Relaxed structures from a DFT study of the etch step (*Si)2(*SiCl)SnCl + HCl(g) → (*Si)2SnCl2 + *SiHCl (HCl breaking the Sn-Si dimer bond; Sn in place of the reacting Si atom) on Si(100)-(2×1), with one Cl on each dimer atom

They can include metastable forms, forms that only their symmetry keeps from distorting, and reference structures, such as a clean host or a free molecule. Many lattices were held, and may come from another functional. Learned potentials proposed many of the starting structures, and made any amorphous part.

A slab (9 Cl, 17 H, 55 Si and 1 Sn atoms), relaxed in r2SCAN+rVV10 with the first 32 atoms held:
82
Lattice="10.8715 0 0 0 10.8715 0 0 0 27.5" pbc="T T F"
H 0.805 0.805 6.004
H 6.24 0.804 6
H 1.913 1.913 6.004
H 7.35 1.914 6
H 3.523 3.523 6.004
H 8.958 3.522 6
H 4.63 4.63 6.004
H 10.068 4.632 6
H 0.804 6.24 6
H 6.241 6.241 6.004
H 1.914 7.35 6
H 7.348 7.348 6.004
H 3.522 8.958 6
H 8.959 8.959 6.004
H 4.632 10.068 6
H 10.066 10.066 6.004
Si 0 0 6.927
Si 5.436 0 6.927
Si 2.718 2.718 6.927
Si 8.154 2.718 6.927
Si 0 5.436 6.927
Si 5.436 5.436 6.927
Si 2.718 8.154 6.927
Si 8.154 8.154 6.927
Si 4.077 1.359 8.286
Si 9.513 1.359 8.286
Si 1.359 4.077 8.286
Si 6.795 4.077 8.286
Si 4.077 6.795 8.286
Si 9.513 6.795 8.286
Si 1.359 9.513 8.286
Si 6.795 9.513 8.286
Si 8.129 0.024 9.64
Si 5.451 2.702 9.648
Si 10.857 2.736 9.64
Si 8.17 5.415 9.637
Si 2.698 5.456 9.642
Si 0.024 8.129 9.641
Si 5.418 8.168 9.64
Si 2.739 10.855 9.637
Si 1.368 1.362 10.929
Si 4.07 4.082 10.937
Si 6.79 6.785 10.929
Si 9.511 9.512 10.912
Si 6.791 1.361 11.074
Si 9.506 4.072 11.054
Si 1.363 6.791 11.075
Si 4.082 9.518 11.055
Si 10.868 -0.001 12.233
Si 8.151 8.157 12.235
Si 2.717 2.724 12.267
Si 5.427 5.434 12.268
Si 10.849 5.433 12.448
Si 2.721 8.176 12.45
Si 8.16 2.717 12.462
Si 5.435 10.864 12.465
Si 9.558 1.27 13.715
Si 4.018 1.405 13.729
Si 1.319 3.959 13.706
Si 6.748 4.133 13.728
Si 4.195 6.834 13.709
Si 9.444 6.858 13.703
Si 6.88 9.465 13.721
Si 1.295 9.58 13.705
Si 2.207 0.495 14.935
Si 0.461 2.17 14.934
Si 7.662 5.942 14.935
Si 5.983 7.687 14.939
Si 10.384 8.639 14.914
Si 8.677 10.347 14.935
Si 5.08 3.072 15.001
Sn 3.222 4.929 15.126
Cl 0.027 8.124 16.834
Cl 2.695 0.002 16.868
Cl 5.701 2.453 16.854
Cl 10.857 2.692 16.862
Cl 8.161 5.446 16.86
Cl 5.444 8.136 16.87
Cl 8.235 10.782 16.892
Cl 2.626 5.463 17.345
H 4.542 5.324 18.737
Cl 5.513 5.328 19.583

A slab (9 Cl, 17 H, 55 Si and 1 Sn atoms), relaxed in r2SCAN+rVV10 with the first 32 atoms held:
82
Lattice="10.8715 0 0 0 10.8715 0 0 0 27.5" pbc="T T F"
H 0.805 0.805 6.004
H 6.24 0.804 6
H 1.913 1.913 6.004
H 7.35 1.914 6
H 3.523 3.523 6.004
H 8.958 3.522 6
H 4.63 4.63 6.004
H 10.068 4.632 6
H 0.804 6.24 6
H 6.241 6.241 6.004
H 1.914 7.35 6
H 7.348 7.348 6.004
H 3.522 8.958 6
H 8.959 8.959 6.004
H 4.632 10.068 6
H 10.066 10.066 6.004
Si 0 0 6.927
Si 5.436 0 6.927
Si 2.718 2.718 6.927
Si 8.154 2.718 6.927
Si 0 5.436 6.927
Si 5.436 5.436 6.927
Si 2.718 8.154 6.927
Si 8.154 8.154 6.927
Si 4.077 1.359 8.286
Si 9.513 1.359 8.286
Si 1.359 4.077 8.286
Si 6.795 4.077 8.286
Si 4.077 6.795 8.286
Si 9.513 6.795 8.286
Si 1.359 9.513 8.286
Si 6.795 9.513 8.286
Si 8.13 0.023 9.64
Si 5.451 2.701 9.648
Si 10.858 2.735 9.64
Si 8.171 5.414 9.637
Si 2.698 5.455 9.642
Si 0.024 8.129 9.642
Si 5.418 8.168 9.64
Si 2.739 10.855 9.637
Si 1.368 1.361 10.93
Si 4.069 4.081 10.937
Si 6.791 6.784 10.93
Si 9.512 9.511 10.914
Si 6.791 1.36 11.074
Si 9.508 4.07 11.055
Si 1.363 6.789 11.076
Si 4.083 9.517 11.055
Si 10.868 -0.001 12.235
Si 8.152 8.155 12.236
Si 2.717 2.724 12.268
Si 5.427 5.434 12.267
Si 10.85 5.431 12.45
Si 2.721 8.174 12.449
Si 8.16 2.716 12.462
Si 5.436 10.863 12.465
Si 9.559 1.27 13.719
Si 4.019 1.405 13.728
Si 1.32 3.958 13.71
Si 6.747 4.133 13.726
Si 4.196 6.834 13.708
Si 9.445 6.856 13.705
Si 6.881 9.463 13.722
Si 1.296 9.578 13.705
Si 2.21 0.492 14.934
Si 0.465 2.167 14.937
Si 7.662 5.938 14.936
Si 5.985 7.684 14.94
Si 10.386 8.637 14.915
Si 8.678 10.346 14.936
Si 5.08 3.072 15
Sn 3.225 4.929 15.129
Cl 0.032 8.121 16.834
Cl 5.701 2.451 16.851
Cl 0.008 2.682 16.872
Cl 8.157 5.433 16.86
Cl 5.447 8.131 16.871
Cl 8.234 10.784 16.892
Cl 2.696 10.87 16.867
Cl 2.65 5.463 17.353
H 4.564 5.279 18.769
Cl 5.538 5.21 19.609

A slab (9 Cl, 17 H, 55 Si and 1 Sn atoms), relaxed in r2SCAN+rVV10 with the first 32 atoms held:
82
Lattice="10.8715 0 0 0 10.8715 0 0 0 27.5" pbc="T T F"
H 0.805 0.805 6.004
H 6.24 0.804 6
H 1.913 1.913 6.004
H 7.35 1.914 6
H 3.523 3.523 6.004
H 8.958 3.522 6
H 4.63 4.63 6.004
H 10.068 4.632 6
H 0.804 6.24 6
H 6.241 6.241 6.004
H 1.914 7.35 6
H 7.348 7.348 6.004
H 3.522 8.958 6
H 8.959 8.959 6.004
H 4.632 10.068 6
H 10.066 10.066 6.004
Si 0 0 6.927
Si 5.436 0 6.927
Si 2.718 2.718 6.927
Si 8.154 2.718 6.927
Si 0 5.436 6.927
Si 5.436 5.436 6.927
Si 2.718 8.154 6.927
Si 8.154 8.154 6.927
Si 4.077 1.359 8.286
Si 9.513 1.359 8.286
Si 1.359 4.077 8.286
Si 6.795 4.077 8.286
Si 4.077 6.795 8.286
Si 9.513 6.795 8.286
Si 1.359 9.513 8.286
Si 6.795 9.513 8.286
Si 8.13 0.023 9.64
Si 5.452 2.701 9.648
Si 10.858 2.735 9.64
Si 8.171 5.414 9.637
Si 2.698 5.455 9.642
Si 0.024 8.129 9.641
Si 5.418 8.168 9.64
Si 2.739 10.855 9.637
Si 1.369 1.362 10.931
Si 4.07 4.081 10.936
Si 6.791 6.785 10.929
Si 9.512 9.511 10.913
Si 6.791 1.36 11.074
Si 9.508 4.07 11.055
Si 1.363 6.79 11.075
Si 4.083 9.518 11.055
Si 10.868 -0.001 12.234
Si 8.153 8.155 12.235
Si 2.72 2.724 12.269
Si 5.428 5.434 12.267
Si 10.85 5.431 12.449
Si 2.722 8.175 12.448
Si 8.16 2.716 12.462
Si 5.436 10.864 12.466
Si 9.558 1.27 13.718
Si 4.021 1.406 13.732
Si 1.322 3.959 13.708
Si 6.747 4.133 13.727
Si 4.196 6.834 13.706
Si 9.445 6.855 13.705
Si 6.882 9.464 13.72
Si 1.296 9.579 13.704
Si 2.209 0.493 14.934
Si 0.464 2.169 14.934
Si 7.661 5.939 14.935
Si 5.985 7.685 14.936
Si 10.387 8.637 14.913
Si 8.679 10.345 14.936
Si 5.082 3.075 15.005
Sn 3.225 4.932 15.129
Cl 0.032 8.119 16.831
Cl 5.705 2.463 16.858
Cl 10.865 2.695 16.862
Cl 8.146 5.442 16.864
Cl 5.455 8.133 16.87
Cl 8.236 10.779 16.893
Cl 2.696 10.868 16.867
Cl 2.65 5.476 17.35
H 4.585 5.361 18.768
Cl 5.536 5.3 19.634

A slab (9 Cl, 17 H, 55 Si and 1 Sn atoms), relaxed in r2SCAN+rVV10 with the first 32 atoms held:
82
Lattice="10.8715 0 0 0 10.8715 0 0 0 27.5" pbc="T T F"
H 0.805 0.805 6.004
H 6.24 0.804 6
H 1.913 1.913 6.004
H 7.35 1.914 6
H 3.523 3.523 6.004
H 8.958 3.522 6
H 4.63 4.63 6.004
H 10.068 4.632 6
H 0.804 6.24 6
H 6.241 6.241 6.004
H 1.914 7.35 6
H 7.348 7.348 6.004
H 3.522 8.958 6
H 8.959 8.959 6.004
H 4.632 10.068 6
H 10.066 10.066 6.004
Si 0 0 6.927
Si 5.436 0 6.927
Si 2.718 2.718 6.927
Si 8.154 2.718 6.927
Si 0 5.436 6.927
Si 5.436 5.436 6.927
Si 2.718 8.154 6.927
Si 8.154 8.154 6.927
Si 4.077 1.359 8.286
Si 9.513 1.359 8.286
Si 1.359 4.077 8.286
Si 6.795 4.077 8.286
Si 4.077 6.795 8.286
Si 9.513 6.795 8.286
Si 1.359 9.513 8.286
Si 6.795 9.513 8.286
Si 8.138 0.015 9.641
Si 5.456 2.704 9.645
Si 10.86 2.745 9.638
Si 8.154 5.427 9.646
Si 2.694 5.458 9.645
Si 0.026 8.124 9.645
Si 5.426 8.155 9.642
Si 2.732 10.858 9.623
Si 1.369 1.364 10.92
Si 4.073 4.086 10.933
Si 9.51 9.495 10.923
Si 9.53 4.11 11.043
Si 6.773 6.777 10.978
Si 4.069 9.508 11.019
Si 6.806 1.367 11.061
Si 1.355 6.78 11.09
Si 10.869 0.006 12.222
Si 2.749 2.706 12.253
Si 5.38 5.424 12.327
Si 8.184 8.121 12.272
Si 8.195 2.748 12.417
Si 2.708 8.19 12.437
Si 5.439 10.831 12.399
Si 10.856 5.437 12.505
Si 4.04 1.343 13.668
Si 9.562 1.3 13.681
Si 1.348 3.892 13.698
Si 6.813 4.153 13.704
Si 6.856 9.45 13.672
Si 1.281 9.588 13.704
Si 4.139 6.863 13.762
Si 9.483 6.887 13.83
Si 2.243 0.475 14.917
Si 0.478 2.121 14.945
Si 5.254 2.908 14.903
Si 8.593 10.425 14.869
Si 7.647 5.963 14.98
Si 5.966 7.71 14.955
Si 10.335 8.789 14.972
H 4.202 3.955 15.051
Sn 2.63 5.411 15.329
Cl 0.492 5.954 16.247
Cl 2.823 0.014 16.832
Cl 8.081 0.03 16.796
Cl 5.76 2.355 16.791
Cl 0.02 2.548 16.896
Cl 8.006 5.449 16.934
Cl 5.469 8.247 16.871
Cl 10.753 8.901 16.986
Cl 3.58 5.075 17.446

A slab (9 Cl, 17 H, 55 Si and 1 Sn atoms), relaxed in r2SCAN+rVV10 with the first 32 atoms held:
82
Lattice="10.8715 0 0 0 10.8715 0 0 0 27.5" pbc="T T F"
H 0.805 0.805 6.004
H 6.24 0.804 6
H 1.913 1.913 6.004
H 7.35 1.914 6
H 3.523 3.523 6.004
H 8.958 3.522 6
H 4.63 4.63 6.004
H 10.068 4.632 6
H 0.804 6.24 6
H 6.241 6.241 6.004
H 7.348 7.348 6.004
H 1.914 7.35 6
H 3.522 8.958 6
H 8.959 8.959 6.004
H 4.632 10.068 6
H 10.066 10.066 6.004
Si 0 0 6.927
Si 5.436 0 6.927
Si 2.718 2.718 6.927
Si 8.154 2.718 6.927
Si 0 5.436 6.927
Si 5.436 5.436 6.927
Si 2.718 8.154 6.927
Si 8.154 8.154 6.927
Si 4.077 1.359 8.286
Si 9.513 1.359 8.286
Si 1.359 4.077 8.286
Si 6.795 4.077 8.286
Si 4.077 6.795 8.286
Si 9.513 6.795 8.286
Si 1.359 9.513 8.286
Si 6.795 9.513 8.286
Si 2.727 -0.001 9.647
Si 8.14 0.014 9.641
Si 0 2.728 9.643
Si 5.45 2.698 9.644
Si 8.167 5.422 9.623
Si 2.695 5.46 9.646
Si 0.029 8.127 9.646
Si 5.409 8.165 9.638
Si 4.068 4.079 10.935
Si 6.79 6.783 10.92
Si 9.528 9.514 10.925
Si 1.376 1.379 10.98
Si 9.519 4.085 11.018
Si 4.045 9.495 11.044
Si 6.788 1.348 11.061
Si 1.373 6.801 11.092
Si 8.148 8.153 12.226
Si 2.732 2.772 12.33
Si 5.45 5.404 12.254
Si 0.032 10.842 12.274
Si 8.195 2.714 12.4
Si 10.837 5.443 12.44
Si 5.408 10.83 12.417
Si 2.718 8.169 12.51
Si 4.004 1.337 13.705
Si 9.577 1.298 13.675
Si 6.811 4.109 13.671
Si 4.264 6.806 13.7
Si 9.437 6.866 13.709
Si 6.855 9.462 13.686
Si 1.294 4.013 13.767
Si 1.266 9.542 13.834
Si 5.249 2.894 14.909
Si 7.678 5.904 14.923
Si 8.602 10.431 14.873
Si 2.193 0.506 14.984
Si 0.445 2.188 14.96
Si 6.034 7.674 14.952
Si 10.235 8.685 14.974
H 4.205 3.945 15.063
Sn 2.748 5.521 15.33
Cl 2.196 7.655 16.249
Cl 8.129 0.073 16.801
Cl 5.802 2.38 16.794
Cl 8.133 5.318 16.837
Cl 2.707 0.149 16.938
Cl 10.776 2.68 16.878
Cl 5.606 8.132 16.904
Cl 10.115 8.255 16.985
Cl 3.088 4.576 17.448
